Relaxed point defects in NaScC2O6 (R-3)

Each is one defect in a periodic cell, named by the atoms that it adds and removes. Nearby atoms may have rearranged, and its site needn't be the most stable one. Unless it was free, the lattice is the bulk crystal's, which may come from another functional.

B in place of one C atom (BC15Na8O48Sc8, charge -1), relaxed in r2SCAN:
80
Lattice="-4.8735 -8.4412 0 -9.7471 0 0 -4.8735 -2.8137 -10.7249" pbc="T T T"
Na -12.162 -7.019 -10.673
Na -7.337 -7.025 -10.675
Na -9.744 -2.842 -10.673
Na -4.87 -2.813 -10.695
C -12.191 -9.854 -9.287
C -17.056 -9.837 -9.287
O -13.476 -9.713 -9.278
O -8.586 -9.692 -9.308
O -16.29 -8.795 -9.28
O -11.433 -8.813 -9.307
O -14.093 -6.816 -9.279
O -9.247 -6.815 -9.264
C -14.612 -5.632 -9.287
C -9.747 -5.627 -9.254
O -11.026 -5.466 -9.265
O -6.145 -5.494 -9.306
O -13.848 -4.599 -9.308
O -8.967 -4.6 -9.264
O -11.66 -2.573 -9.306
O -6.804 -2.591 -9.306
Sc -9.776 -8.489 -7.999
Sc -14.618 -8.441 -8.044
Sc -12.211 -4.168 -7.999
Sc -7.249 -4.223 -7.999
O -15.139 -10.081 -6.827
O -10.266 -9.983 -6.803
O -12.938 -8.073 -6.827
O -8.054 -8.103 -6.807
O -15.776 -7.17 -6.825
O -10.911 -7.134 -6.812
C -7.316 -7.052 -6.823
C -12.191 -7.018 -6.823
O -12.732 -5.852 -6.805
O -7.857 -5.885 -6.812
O -10.465 -3.865 -6.814
O -5.711 -3.9 -6.802
O -13.258 -2.999 -6.801
O -8.445 -2.928 -6.805
C -9.724 -2.815 -6.824
B -4.872 -2.813 -6.803
Na -12.118 -9.862 -5.425
Na -9.748 -5.628 -5.387
Na -4.895 -5.567 -5.421
Na -12.224 -1.457 -5.425
C -14.621 -8.441 -3.909
C -9.744 -8.442 -3.889
O -11.026 -8.307 -3.898
O -6.156 -8.309 -3.914
O -13.866 -7.397 -3.913
O -8.988 -7.399 -3.906
O -11.661 -5.401 -3.906
O -6.789 -5.394 -3.897
C -12.187 -4.224 -3.888
C -7.313 -4.217 -3.888
O -8.595 -4.084 -3.907
O -3.719 -4.091 -3.87
O -11.429 -3.182 -3.896
O -6.559 -3.175 -3.869
O -9.221 -1.176 -3.913
O -4.346 -1.176 -3.871
Sc -12.185 -7.038 -2.684
Sc -7.306 -7.037 -2.683
Sc -9.748 -2.809 -2.684
Sc -4.872 -2.814 -2.663
O -12.711 -8.674 -1.465
O -7.831 -8.667 -1.456
O -10.501 -6.672 -1.463
O -5.623 -6.675 -1.466
O -13.333 -5.766 -1.457
O -8.462 -5.762 -1.461
C -9.744 -5.629 -1.466
C -4.867 -5.632 -1.461
O -10.27 -4.451 -1.463
O -8.071 -2.452 -1.458
O -10.899 -1.536 -1.464
C -7.313 -1.41 -1.461
C -2.434 -1.403 -1.46
O -5.391 -4.455 -1.448
O -3.191 -2.444 -1.448
O -6.033 -1.545 -1.447

B in place of one C atom (BC15Na8O48Sc8, charge +1), loosely relaxed in r2SCAN:
80
Lattice="-4.8735 -8.4412 0 -9.7471 0 0 -4.8735 -2.8137 -10.7249" pbc="T T T"
O -9.169 -6.774 -9.421
O -11.03 -5.551 -9.392
C -9.738 -5.62 -9.382
C -17.025 -9.832 -9.303
O -8.557 -9.694 -9.342
O -16.262 -8.799 -9.29
O -6.162 -5.491 -9.27
O -9.04 -4.552 -9.318
O -11.637 -2.577 -9.286
C -12.165 -9.872 -9.182
O -13.439 -9.713 -9.233
O -11.388 -8.84 -9.192
O -14.071 -6.755 -9.24
C -14.63 -5.597 -9.223
O -13.899 -4.527 -9.175
O -6.774 -2.609 -9.135
Sc -9.653 -8.33 -8.183
Sc -12.081 -4.282 -8.204
Sc -14.606 -8.412 -8.039
Sc -7.382 -4.305 -8.041
O -9.826 -10.183 -6.881
O -8.04 -8.179 -6.853
O -10.865 -7.209 -6.876
C -7.338 -7.096 -6.851
O -7.946 -5.959 -6.887
O -12.625 -5.822 -6.868
O -15.113 -10.036 -6.782
O -12.936 -8.034 -6.784
O -15.803 -7.166 -6.818
C -12.144 -7.022 -6.85
O -10.589 -3.798 -6.829
O -8.502 -2.997 -6.804
C -9.773 -2.79 -6.814
O -5.793 -4.12 -6.694
B -5.016 -3.12 -6.717
O -3.683 -2.688 -6.681
Na -14.641 -5.756 -5.285
Na -9.774 -5.616 -5.339
Na -16.972 -9.772 -5.245
Na -12.33 -9.808 -5.24
O -3.737 -4.072 -3.975
C -14.638 -8.436 -3.861
C -9.758 -8.429 -3.918
O -11.04 -8.289 -3.936
O -6.164 -8.254 -3.877
O -13.844 -7.426 -3.886
O -8.996 -7.389 -3.908
O -11.686 -5.398 -3.915
O -6.806 -5.382 -3.892
C -12.202 -4.217 -3.919
C -7.323 -4.204 -3.905
O -8.605 -4.063 -3.905
O -11.437 -3.181 -3.892
O -6.563 -3.16 -3.935
O -9.285 -1.189 -3.866
O -4.365 -1.168 -3.935
Sc -12.181 -7.031 -2.671
Sc -7.331 -7.016 -2.659
Sc -4.88 -2.804 -2.699
Sc -9.76 -2.826 -2.646
O -13.348 -5.747 -1.479
C -4.881 -5.613 -1.472
O -5.406 -4.435 -1.478
O -3.215 -2.434 -1.465
O -6.033 -1.537 -1.474
C -7.315 -1.403 -1.459
C -2.445 -1.402 -1.451
O -12.711 -8.666 -1.448
O -7.827 -8.658 -1.433
O -10.521 -6.671 -1.442
O -5.643 -6.653 -1.436
O -8.479 -5.778 -1.421
C -9.758 -5.635 -1.442
O -10.272 -4.455 -1.434
O -8.075 -2.445 -1.431
O -10.913 -1.554 -1.429
Na -9.736 -8.404 -0.053
Na -7.335 -4.275 -0.056
Na -12.145 -4.213 -0.073
Na -4.891 -8.443 -0.018

B in place of one C atom (BC15Na8O48Sc8, atomic moments summing to 0.9 μB), loosely relaxed in r2SCAN:
80
Lattice="-4.8735 -8.4412 0 -9.7471 0 0 -4.8735 -2.8137 -10.7249" pbc="T T T"
Na -14.613 -2.814 -10.713
C -12.184 -9.861 -9.266
C -17.055 -9.837 -9.269
O -13.465 -9.721 -9.27
O -8.587 -9.699 -9.274
O -16.292 -8.799 -9.272
O -11.426 -8.818 -9.277
O -14.084 -6.812 -9.27
O -9.224 -6.808 -9.297
C -14.601 -5.631 -9.266
C -9.74 -5.63 -9.292
O -11.018 -5.486 -9.299
O -6.136 -5.494 -9.278
O -13.842 -4.591 -9.273
O -8.976 -4.593 -9.295
O -11.661 -2.576 -9.283
O -6.79 -2.597 -9.272
Sc -12.162 -4.205 -8.052
Sc -7.297 -4.248 -8.051
Sc -14.613 -8.441 -8.043
Sc -9.76 -8.435 -8.049
O -15.127 -10.092 -6.824
O -10.26 -10.003 -6.775
O -12.933 -8.062 -6.82
O -8.059 -8.111 -6.822
O -15.783 -7.174 -6.824
O -10.903 -7.127 -6.843
C -7.32 -7.055 -6.835
C -12.185 -7.011 -6.834
O -7.863 -5.887 -6.844
O -12.722 -5.839 -6.822
O -10.446 -3.878 -6.849
O -5.683 -3.892 -6.778
O -13.265 -2.99 -6.778
O -8.426 -2.932 -6.819
C -9.711 -2.822 -6.835
B -4.862 -2.811 -6.778
Na -9.739 -5.629 -5.358
Na -12.175 -9.833 -5.34
Na -4.879 -5.639 -5.344
Na -12.168 -1.41 -5.342
C -14.614 -8.442 -3.901
C -9.737 -8.442 -3.894
O -11.017 -8.3 -3.904
O -6.148 -8.301 -3.909
O -13.853 -7.403 -3.909
O -8.976 -7.402 -3.91
O -11.663 -5.404 -3.913
O -6.788 -5.397 -3.902
C -12.183 -4.225 -3.897
C -7.306 -4.217 -3.894
O -8.587 -4.079 -3.911
O -3.716 -4.088 -3.889
O -11.42 -3.186 -3.904
O -6.549 -3.175 -3.888
O -9.226 -1.182 -3.91
O -4.342 -1.179 -3.887
Sc -12.179 -7.041 -2.673
Sc -7.304 -7.033 -2.675
Sc -9.739 -2.814 -2.672
Sc -4.872 -2.812 -2.663
O -12.702 -8.671 -1.454
O -10.5 -6.669 -1.455
O -5.624 -6.673 -1.453
O -13.332 -5.767 -1.451
O -8.46 -5.767 -1.453
C -9.741 -5.629 -1.461
C -4.865 -5.632 -1.455
O -10.262 -4.45 -1.455
O -8.066 -2.45 -1.451
O -10.896 -1.544 -1.454
C -7.308 -1.409 -1.456
C -2.43 -1.405 -1.455
O -7.824 -8.667 -1.449
O -5.386 -4.453 -1.442
O -3.19 -2.446 -1.443
O -6.027 -1.546 -1.442
Na -9.748 -8.436 -0.008
Na -12.172 -4.225 -0.008
Na -7.314 -4.227 -0.008
